Relaxed structures from a DFT study of the ligand transfer F* + Si(CH3)3(NMe2) → NMe2* + SiF(CH3)3, which hands NMe2 to a top Zr atom (originally bonded to 6 F) on β-ZrF4(100)

They can include metastable forms and reference structures, such as a clean host or a free molecule. Learned potentials proposed many of the starting structures, and made any amorphous part.

A slab (C5F128H15NSiZr32), relaxed in r2SCAN+rVV10 with the first 54 atoms held:
182
Lattice="12.5928 0 0 3.1541 12.1914 0 0 0 30" pbc="T T F"
F 8.293 0.229 6.013
F 3.203 1.425 6
F 3.574 6.325 6.014
F 11.076 7.521 6
F 10.513 4.226 6.604
F 6.764 6.041 6.618
F 5.794 10.322 6.604
F 14.638 12.137 6.617
F 1.495 4.386 6.896
F 9.369 10.482 6.896
F 5.878 0.895 7.079
F 13.751 6.991 7.079
F 4.005 3.724 7.285
F 11.879 9.819 7.285
Zr 4.113 1.719 7.613
Zr 2.83 5.574 7.57
Zr 11.987 7.815 7.613
Zr 10.704 11.67 7.57
F 10.845 2.102 8.087
F 6.126 8.197 8.088
F 8.74 5.354 8.188
F 4.021 11.45 8.188
F 11.486 5.972 8.32
F 6.767 12.068 8.32
F 4.787 5.819 8.4
F 12.66 11.915 8.4
Zr 11.532 0.152 8.48
Zr 10.416 4.125 8.471
Zr 6.812 6.248 8.48
Zr 5.697 10.221 8.471
F 7.436 0.999 9.049
F 2.662 2.151 9
F 2.717 7.094 9.049
F 10.536 8.247 9.001
F 0.376 1.393 9.327
F 5.309 2.244 9.284
F 8.855 3.015 9.265
F 12.305 3.808 9.312
F 6.688 4.335 9.289
F 8.249 7.488 9.327
F 13.182 8.34 9.285
F 4.135 9.111 9.265
F 7.586 9.904 9.312
F 14.561 10.431 9.289
F 2.225 4.56 9.396
F 10.1 10.656 9.396
F 10.72 0.757 10.428
Zr 7.088 2.545 10.386
Zr 1.327 2.974 10.4
F 10.132 5.055 10.414
F 6.001 6.853 10.428
Zr 2.369 8.641 10.386
Zr 9.201 9.069 10.4
F 5.413 11.15 10.414
F 6.188 0.954 11.434
F 9.716 7.289 11.443
F 1.832 1.195 11.459
F 8.636 1.643 11.488
F 3.102 3.338 11.483
F 8.028 4.059 11.456
F 14.098 7.048 11.451
F 3.924 7.743 11.489
F 10.954 9.444 11.506
F 13.49 9.583 11.536
F 3.308 10.153 11.457
F 8.668 10.747 11.531
F 12.281 2.459 11.566
F 5.622 3.46 11.568
F 13.395 4.633 11.557
F 7.573 8.551 11.568
Zr 9.385 5.398 12.335
Zr 4.663 11.481 12.346
F 12.211 0.095 12.367
Zr 10.612 1.465 12.366
F 10.289 3.488 12.384
F 7.496 6.198 12.366
Zr 5.887 7.559 12.373
F 5.582 9.58 12.366
F 5.089 5.68 12.75
F 12.96 11.786 12.74
F 11.387 5.679 12.777
F 6.667 11.778 12.798
F 2.693 5.186 13.118
F 12.484 7.88 13.113
Zr 8.687 12.079 13.15
F 4.593 1.785 13.208
Zr 4.283 3.814 13.172
Zr 13.398 5.988 13.175
Zr 12.189 9.91 13.166
F 10.562 11.264 13.153
F 6.918 1.292 13.901
F 1.484 0.635 13.991
F 9.309 1.8 13.971
F 2.611 2.854 14.015
F 8.606 4.355 14.002
F 9.39 6.768 13.963
F 2.169 7.332 14.022
F 4.571 7.881 13.977
F 14.108 9.724 14.04
F 8.38 10.109 13.998
F 3.928 10.407 14.001
F 11.815 1.851 14.096
F 6.21 3.683 14.064
F 13.077 4.079 14.092
F 7.085 7.964 14.087
F 10.588 8.923 14.088
F 4.946 0.126 15.117
Zr 7.805 2.739 15.078
F 4.138 4.598 15.118
F 12.684 6.341 15.106
Zr 8.865 8.418 15.134
Zr 3.105 8.833 15.146
F 12.081 10.728 15.091
Zr 0.969 2.288 15.166
F 2.714 1.461 16.14
F 6.039 2.208 16.147
F 9.577 3.24 16.062
F 4.907 9.231 16.135
F 8.209 0.982 16.16
F 8.063 6.769 16.201
F 3.507 7.032 16.224
F 9.781 10.04 16.215
F 1.881 3.851 16.301
F 10.45 7.565 16.293
F 13.948 8.345 16.254
F 0.319 0.708 16.395
F 12.129 3.068 16.449
F 2.746 10.431 16.378
F 7.347 4.219 16.507
F 7.483 9.166 16.487
Zr 4.54 1.11 17.039
Zr 11.277 11.264 17.016
Zr 3.327 5.123 17.055
Zr 12.372 7.247 17.058
F 13.292 11.887 17.083
F 11.49 5.367 17.201
F 5.373 5.696 17.231
F 6.745 11.469 17.199
F 11.952 9.315 17.337
F 4.132 3.198 17.365
F 14.077 6.054 17.408
F 9.423 12.169 17.442
Zr 10.632 3.536 17.89
Zr 7.3 5.739 17.88
Zr 6.002 9.593 17.94
Zr 15.151 11.789 18.025
F 9.227 5.218 18.176
F 11.389 1.566 18.319
F 4.5 11.124 18.253
H 1.683 1.616 18.386
F 6.99 7.654 18.433
F 9.041 2.673 18.542
F 4.563 8.551 18.654
F 14.337 10.238 18.768
F 4.424 1.134 18.924
F 3.416 5.175 18.936
F 12.217 7.251 18.932
F 11.451 11.388 18.894
H 0.834 3.032 19.054
C 1.535 2.231 19.277
H 2.501 2.686 19.507
F 6.84 4.976 19.539
F 11.401 3.981 19.577
F 6.857 10.105 19.557
N 15.511 12.164 20.333
H 13.398 11.874 20.392
H 10.749 1.381 20.521
H 4.185 10.472 20.641
H 6.168 11.89 20.735
C 10.992 0.364 20.809
Si 1.046 1.244 20.78
H 15.048 10.158 20.841
C 3.251 10.878 21.017
C 2.553 0.389 21.44
H 3.292 1.17 21.641
H 12.081 2.946 21.736
H 10.942 0.286 21.897
C 12.931 2.361 22.086
H 3.346 11.043 22.094
H 1.124 3.067 22.37
H 5.524 12.05 22.375
H 12.642 1.818 22.988

A slab (C5F128H15NSiZr32), relaxed in r2SCAN+rVV10 with the first 54 atoms held:
182
Lattice="12.5928 0 0 3.1541 12.1914 0 0 0 30" pbc="T T F"
F 8.293 0.229 6.013
F 3.203 1.425 6
F 3.574 6.325 6.014
F 11.076 7.521 6
F 10.513 4.226 6.604
F 6.764 6.041 6.618
F 5.794 10.322 6.604
F 14.638 12.137 6.617
F 1.495 4.386 6.896
F 9.369 10.482 6.896
F 5.878 0.895 7.079
F 13.751 6.991 7.079
F 4.005 3.724 7.285
F 11.879 9.819 7.285
Zr 4.113 1.719 7.613
Zr 2.83 5.574 7.57
Zr 11.987 7.815 7.613
Zr 10.704 11.67 7.57
F 10.845 2.102 8.087
F 6.126 8.197 8.088
F 8.74 5.354 8.188
F 4.021 11.45 8.188
F 11.486 5.972 8.32
F 6.767 12.068 8.32
F 4.787 5.819 8.4
F 12.66 11.915 8.4
Zr 11.532 0.152 8.48
Zr 10.416 4.125 8.471
Zr 6.812 6.248 8.48
Zr 5.697 10.221 8.471
F 7.436 0.999 9.049
F 2.662 2.151 9
F 2.717 7.094 9.049
F 10.536 8.247 9.001
F 0.376 1.393 9.327
F 5.309 2.244 9.284
F 8.855 3.015 9.265
F 12.305 3.808 9.312
F 6.688 4.335 9.289
F 8.249 7.488 9.327
F 13.182 8.34 9.285
F 4.135 9.111 9.265
F 7.586 9.904 9.312
F 14.561 10.431 9.289
F 2.225 4.56 9.396
F 10.1 10.656 9.396
F 10.72 0.757 10.428
Zr 7.088 2.545 10.386
Zr 1.327 2.974 10.4
F 10.132 5.055 10.414
F 6.001 6.853 10.428
Zr 2.369 8.641 10.386
Zr 9.201 9.069 10.4
F 5.413 11.15 10.414
F 6.196 0.952 11.433
F 9.715 7.289 11.444
F 1.829 1.193 11.46
F 8.638 1.645 11.488
F 3.096 3.335 11.492
F 8.028 4.06 11.452
F 14.098 7.048 11.452
F 3.924 7.742 11.487
F 10.954 9.446 11.507
F 13.49 9.581 11.537
F 3.308 10.154 11.458
F 8.668 10.747 11.533
F 12.28 2.46 11.566
F 5.624 3.464 11.569
F 13.393 4.634 11.556
F 7.571 8.554 11.567
Zr 9.384 5.395 12.334
Zr 4.662 11.482 12.348
F 12.211 0.097 12.374
Zr 10.611 1.465 12.367
F 10.288 3.488 12.388
F 7.497 6.199 12.363
Zr 5.885 7.559 12.371
F 5.579 9.58 12.37
F 12.96 11.784 12.738
F 5.091 5.68 12.75
F 11.388 5.676 12.776
F 6.665 11.776 12.799
F 2.691 5.181 13.117
F 12.483 7.882 13.118
Zr 8.686 12.083 13.147
F 4.593 1.785 13.181
Zr 4.285 3.815 13.176
Zr 13.398 5.988 13.173
Zr 12.189 9.913 13.169
F 10.562 11.268 13.157
F 6.915 1.294 13.909
F 1.488 0.641 13.994
F 9.305 1.79 13.97
F 8.592 4.349 13.995
F 9.393 6.761 13.961
F 2.17 7.33 14.024
F 4.568 7.881 13.973
F 14.106 9.727 14.039
F 8.377 10.118 14.007
F 3.922 10.415 14.006
F 11.813 1.859 14.097
F 2.638 2.848 14.053
F 6.201 3.674 14.082
F 13.09 4.072 14.093
F 7.087 7.96 14.082
F 10.583 8.927 14.085
F 4.935 0.157 15.105
Zr 7.811 2.734 15.089
F 4.137 4.623 15.116
F 12.683 6.336 15.101
Zr 8.865 8.412 15.124
Zr 3.102 8.836 15.146
F 12.077 10.724 15.1
Zr 0.966 2.285 15.172
F 9.604 3.241 16.032
F 4.907 9.232 16.117
F 8.219 0.971 16.172
F 2.669 1.454 16.196
F 6.053 2.207 16.174
F 8.074 6.758 16.197
F 3.51 7.046 16.236
F 13.937 8.339 16.243
F 9.767 10.049 16.222
F 1.88 3.853 16.316
F 10.449 7.575 16.285
F 0.272 0.714 16.384
F 2.714 10.412 16.401
F 12.141 3.065 16.472
F 7.371 4.221 16.511
F 7.483 9.139 16.472
Zr 4.523 1.114 17.04
Zr 11.257 11.255 17.028
Zr 3.331 5.13 17.054
Zr 12.369 7.244 17.051
F 6.786 11.442 17.126
F 11.476 5.368 17.165
F 5.383 5.692 17.234
F 13.273 11.848 17.152
F 11.953 9.312 17.341
F 4.134 3.203 17.355
F 14.074 6.06 17.406
F 6.251 0 17.474
Zr 10.64 3.548 17.881
Zr 7.312 5.741 17.884
Zr 6.014 9.607 17.911
Zr 15.16 11.79 18.042
F 4.526 11.161 18.114
F 9.249 5.246 18.196
F 11.364 1.553 18.353
F 6.982 7.655 18.428
F 9.002 2.725 18.471
F 4.564 8.596 18.653
F 4.229 1.115 18.907
F 3.416 5.182 18.932
F 12.197 7.24 18.924
F 14.411 10.258 18.884
F 11.395 11.337 18.913
H 1.525 1.24 19.496
F 11.499 3.97 19.528
F 6.858 4.972 19.542
F 6.896 10.146 19.505
H 9.378 0.922 20.069
H 12.754 2.122 20.232
C 0.803 1.249 20.321
N 3.155 12.182 20.308
H 5.043 11.209 20.389
H 3.646 10.111 20.492
H 10.235 2.265 20.843
C 4.043 11.077 20.793
C 9.885 1.242 20.977
H 13.199 10.181 20.951
H 1.382 1.323 21.243
Si 11.216 0.094 21.544
H 9.128 1.26 21.768
C 13.691 10.583 21.837
H 4.129 11.106 21.882
H 14.438 9.863 22.172
H 12.938 10.666 22.626
H 12.279 1.83 22.985
C 11.96 0.794 23.109
H 0.204 0.223 23.512
H 11.174 0.791 23.87

A slab (C5F128H15NSiZr32), relaxed in r2SCAN+rVV10 with the first 54 atoms held:
182
Lattice="12.5928 0 0 3.1541 12.1914 0 0 0 30" pbc="T T F"
F 8.293 0.229 6.013
F 3.203 1.425 6
F 3.574 6.325 6.014
F 11.076 7.521 6
F 10.513 4.226 6.604
F 6.764 6.041 6.618
F 5.794 10.322 6.604
F 14.638 12.137 6.617
F 1.495 4.386 6.896
F 9.369 10.482 6.896
F 5.878 0.895 7.079
F 13.751 6.991 7.079
F 4.005 3.724 7.285
F 11.879 9.819 7.285
Zr 4.113 1.719 7.613
Zr 2.83 5.574 7.57
Zr 11.987 7.815 7.613
Zr 10.704 11.67 7.57
F 10.845 2.102 8.087
F 6.126 8.197 8.088
F 8.74 5.354 8.188
F 4.021 11.45 8.188
F 11.486 5.972 8.32
F 6.767 12.068 8.32
F 4.787 5.819 8.4
F 12.66 11.915 8.4
Zr 11.532 0.152 8.48
Zr 10.416 4.125 8.471
Zr 6.812 6.248 8.48
Zr 5.697 10.221 8.471
F 7.436 0.999 9.049
F 2.662 2.151 9
F 2.717 7.094 9.049
F 10.536 8.247 9.001
F 0.376 1.393 9.327
F 5.309 2.244 9.284
F 8.855 3.015 9.265
F 12.305 3.808 9.312
F 6.688 4.335 9.289
F 8.249 7.488 9.327
F 13.182 8.34 9.285
F 4.135 9.111 9.265
F 7.586 9.904 9.312
F 14.561 10.431 9.289
F 2.225 4.56 9.396
F 10.1 10.656 9.396
F 10.72 0.757 10.428
Zr 7.088 2.545 10.386
Zr 1.327 2.974 10.4
F 10.132 5.055 10.414
F 6.001 6.853 10.428
Zr 2.369 8.641 10.386
Zr 9.201 9.069 10.4
F 5.413 11.15 10.414
F 6.204 0.955 11.439
F 1.831 1.193 11.448
F 14.083 7.048 11.437
F 9.704 7.288 11.447
F 8.639 1.644 11.492
F 3.095 3.342 11.492
F 8.029 4.055 11.459
F 13.392 4.641 11.542
F 3.922 7.741 11.492
F 10.961 9.436 11.505
F 3.311 10.151 11.46
F 8.67 10.741 11.536
F 12.28 2.461 11.565
F 5.625 3.475 11.559
F 7.561 8.557 11.564
F 13.499 9.573 11.56
Zr 9.381 5.39 12.343
Zr 4.662 11.485 12.343
F 12.21 0.097 12.365
Zr 10.605 1.465 12.366
F 10.289 3.488 12.392
F 7.493 6.195 12.364
Zr 5.888 7.561 12.367
F 5.572 9.584 12.393
F 12.962 11.783 12.749
F 5.091 5.687 12.752
F 11.387 5.684 12.77
F 6.668 11.78 12.776
F 2.689 5.181 13.128
F 12.478 7.885 13.147
F 10.561 11.269 13.134
F 4.605 1.79 13.167
Zr 4.3 3.819 13.173
Zr 13.399 5.991 13.153
Zr 12.176 9.916 13.181
Zr 8.683 12.084 13.153
F 1.503 0.656 13.961
F 6.915 1.266 13.951
F 9.304 1.79 13.988
F 2.651 2.849 14.031
F 13.076 4.053 14.041
F 8.61 4.339 14.021
F 9.385 6.76 13.963
F 2.187 7.361 13.961
F 4.581 7.886 13.985
F 8.368 10.127 14.024
F 3.895 10.428 14.024
F 11.806 1.86 14.081
F 6.219 3.658 14.074
F 7.085 7.95 14.084
F 10.557 8.94 14.08
F 14.088 9.749 14.081
F 4.889 0.171 15.094
Zr 0.975 2.313 15.125
Zr 7.814 2.723 15.12
F 4.157 4.611 15.109
F 12.732 6.292 15.093
Zr 8.847 8.406 15.134
Zr 3.099 8.816 15.123
F 12.039 10.74 15.113
F 9.581 3.206 16.117
F 4.855 9.275 16.138
F 0.246 0.67 16.239
F 8.213 0.954 16.22
F 2.624 1.479 16.193
F 6.044 2.195 16.192
F 8.106 6.75 16.23
F 3.498 7.035 16.206
F 13.933 8.295 16.21
F 1.875 3.892 16.258
F 10.469 7.575 16.25
F 9.737 10.014 16.257
F 12.157 3.039 16.467
F 7.352 4.213 16.527
F 7.439 9.12 16.47
F 15.23 10.333 16.508
Zr 4.481 1.109 17.041
Zr 12.362 7.217 17.041
Zr 3.337 5.13 17.051
F 11.433 5.363 17.128
Zr 11.202 11.237 17.054
F 6.711 11.438 17.067
F 5.392 5.713 17.185
F 13.259 11.813 17.228
F 11.98 9.305 17.323
F 4.113 3.203 17.352
F 14.073 6.049 17.429
F 9.344 12.163 17.466
Zr 10.721 3.522 17.939
Zr 7.297 5.735 17.902
Zr 6.002 9.632 17.947
Zr 15.181 11.833 17.906
F 9.202 5.107 18.249
F 4.507 11.235 18.23
F 6.948 7.65 18.439
F 11.693 1.556 18.45
F 9.248 2.498 18.588
F 4.523 8.651 18.657
F 4.095 1.075 18.877
F 3.464 5.216 18.919
F 12.158 7.223 18.906
F 11.306 11.265 18.925
H 7.156 1.991 19.512
F 11.596 4.057 19.521
F 6.739 4.95 19.514
F 6.958 10.171 19.479
F 14.689 10.98 19.506
H 6.351 0.754 20.485
C 6.715 1.784 20.489
H 5.849 2.437 20.625
H 9.189 4.034 20.889
H 11.347 0.673 21.334
H 12.84 11.108 21.285
N 9.296 0.951 21.65
H 10.864 2.349 21.63
H 11.161 11.485 21.661
Si 7.974 2.064 21.844
C 8.645 3.806 21.808
C 10.671 1.314 21.913
H 7.816 4.513 21.884
C 12.194 11.737 21.905
H 9.317 3.993 22.648
H 10.952 1.191 22.973
H 12.371 11.465 22.958
C 7.107 1.792 23.485
H 6.705 0.779 23.562
H 6.269 2.484 23.603
H 7.786 1.944 24.328

A slab (C2F127H6NZr32), relaxed in r2SCAN+rVV10 with the first 54 atoms held:
168
Lattice="12.5928 0 0 3.1541 12.1914 0 0 0 30" pbc="T T F"
F 8.293 0.229 6.013
F 3.203 1.425 6
F 3.574 6.325 6.014
F 11.076 7.521 6
F 10.513 4.226 6.604
F 6.764 6.041 6.618
F 5.794 10.322 6.604
F 14.638 12.137 6.618
F 1.495 4.386 6.896
F 9.369 10.482 6.896
F 5.878 0.895 7.079
F 13.751 6.991 7.079
F 4.005 3.724 7.285
F 11.879 9.819 7.285
Zr 4.113 1.719 7.613
Zr 2.83 5.574 7.57
Zr 11.987 7.815 7.613
Zr 10.704 11.67 7.57
F 10.845 2.102 8.087
F 6.126 8.197 8.088
F 8.74 5.354 8.188
F 4.021 11.45 8.188
F 11.486 5.972 8.32
F 6.767 12.068 8.32
F 4.787 5.819 8.4
F 12.66 11.915 8.4
Zr 11.532 0.152 8.48
Zr 10.416 4.125 8.471
Zr 6.812 6.248 8.48
Zr 5.697 10.221 8.471
F 7.436 0.999 9.049
F 2.662 2.151 9
F 2.717 7.094 9.049
F 10.536 8.247 9.001
F 0.376 1.393 9.327
F 5.309 2.244 9.284
F 8.855 3.015 9.265
F 12.305 3.808 9.312
F 6.688 4.335 9.289
F 8.249 7.488 9.327
F 13.182 8.34 9.285
F 4.135 9.111 9.265
F 7.586 9.904 9.312
F 14.561 10.431 9.289
F 2.225 4.56 9.396
F 10.1 10.656 9.396
F 10.72 0.757 10.428
Zr 7.088 2.545 10.386
Zr 1.327 2.974 10.4
F 10.132 5.055 10.414
F 6.001 6.853 10.428
Zr 2.369 8.641 10.386
Zr 9.201 9.069 10.4
F 5.413 11.15 10.414
F 6.207 0.954 11.439
F 1.83 1.192 11.445
F 14.085 7.052 11.442
F 9.705 7.289 11.447
F 8.64 1.646 11.493
F 3.093 3.336 11.497
F 8.029 4.056 11.46
F 13.394 4.644 11.538
F 3.923 7.739 11.488
F 10.96 9.438 11.507
F 3.311 10.148 11.462
F 8.674 10.743 11.534
F 12.28 2.462 11.563
F 5.624 3.473 11.559
F 7.56 8.559 11.565
F 13.495 9.577 11.555
Zr 9.383 5.39 12.34
Zr 4.662 11.486 12.345
F 12.211 0.096 12.359
Zr 10.609 1.465 12.366
F 10.29 3.488 12.39
F 7.497 6.197 12.363
Zr 5.884 7.561 12.369
F 5.571 9.585 12.394
F 5.096 5.686 12.752
F 11.39 5.686 12.764
F 6.671 11.779 12.773
F 12.959 11.786 12.75
F 2.695 5.182 13.118
F 12.485 7.886 13.149
F 10.561 11.264 13.147
F 4.608 1.787 13.167
Zr 4.299 3.818 13.176
Zr 13.403 5.988 13.158
Zr 12.181 9.914 13.179
Zr 8.683 12.082 13.153
F 6.919 1.266 13.948
F 1.511 0.663 13.955
F 9.31 1.794 13.989
F 13.093 4.049 14.034
F 8.614 4.337 14.022
F 9.389 6.755 13.961
F 2.184 7.351 13.982
F 4.572 7.892 13.98
F 8.367 10.119 14.014
F 3.891 10.441 14.025
F 11.81 1.855 14.077
F 2.67 2.852 14.06
F 6.217 3.657 14.076
F 7.081 7.948 14.084
F 10.564 8.933 14.079
F 14.097 9.753 14.071
F 4.891 0.163 15.096
Zr 0.973 2.303 15.142
Zr 7.818 2.721 15.116
F 4.16 4.641 15.107
F 12.71 6.279 15.09
Zr 8.85 8.401 15.124
Zr 3.095 8.833 15.138
F 12.056 10.732 15.116
F 9.564 3.2 16.138
F 4.884 9.297 16.101
F 8.232 0.944 16.211
F 2.642 1.468 16.206
F 6.055 2.191 16.185
F 8.092 6.75 16.216
F 3.501 7.059 16.223
F 13.903 8.29 16.184
F 9.741 10.015 16.234
F 0.277 0.688 16.257
F 1.878 3.882 16.277
F 10.455 7.569 16.258
F 12.136 3.072 16.431
F 7.34 4.219 16.516
F 7.453 9.129 16.467
F 15.233 10.284 16.566
Zr 4.496 1.12 17.041
Zr 3.335 5.139 17.045
Zr 12.358 7.216 17.036
Zr 11.202 11.226 17.045
F 11.438 5.371 17.15
F 6.75 11.446 17.138
F 5.386 5.725 17.212
F 4.125 3.214 17.332
F 11.967 9.296 17.324
F 13.232 11.782 17.322
F 14.074 6.054 17.412
F 9.364 12.169 17.437
Zr 10.715 3.525 17.947
Zr 7.302 5.734 17.898
Zr 6.001 9.605 17.925
Zr 15.182 11.842 17.982
F 9.206 5.122 18.232
F 4.51 11.155 18.207
F 11.675 1.625 18.41
F 7 7.653 18.445
F 9.231 2.524 18.642
F 4.541 8.538 18.571
F 4.265 1.13 18.905
F 3.441 5.197 18.918
F 12.212 7.244 18.911
F 11.217 11.206 18.93
F 11.577 4.084 19.53
F 6.788 4.944 19.524
F 6.821 10.132 19.542
H 10.032 0.311 19.805
N 14.892 11.219 19.845
H 3.899 9.938 20.315
C 13.746 11.867 20.494
C 3.06 10.429 20.798
H 13.051 11.113 20.874
H 15.014 9.658 21.24
H 10.935 0.301 21.324
H 3.433 11.066 21.607
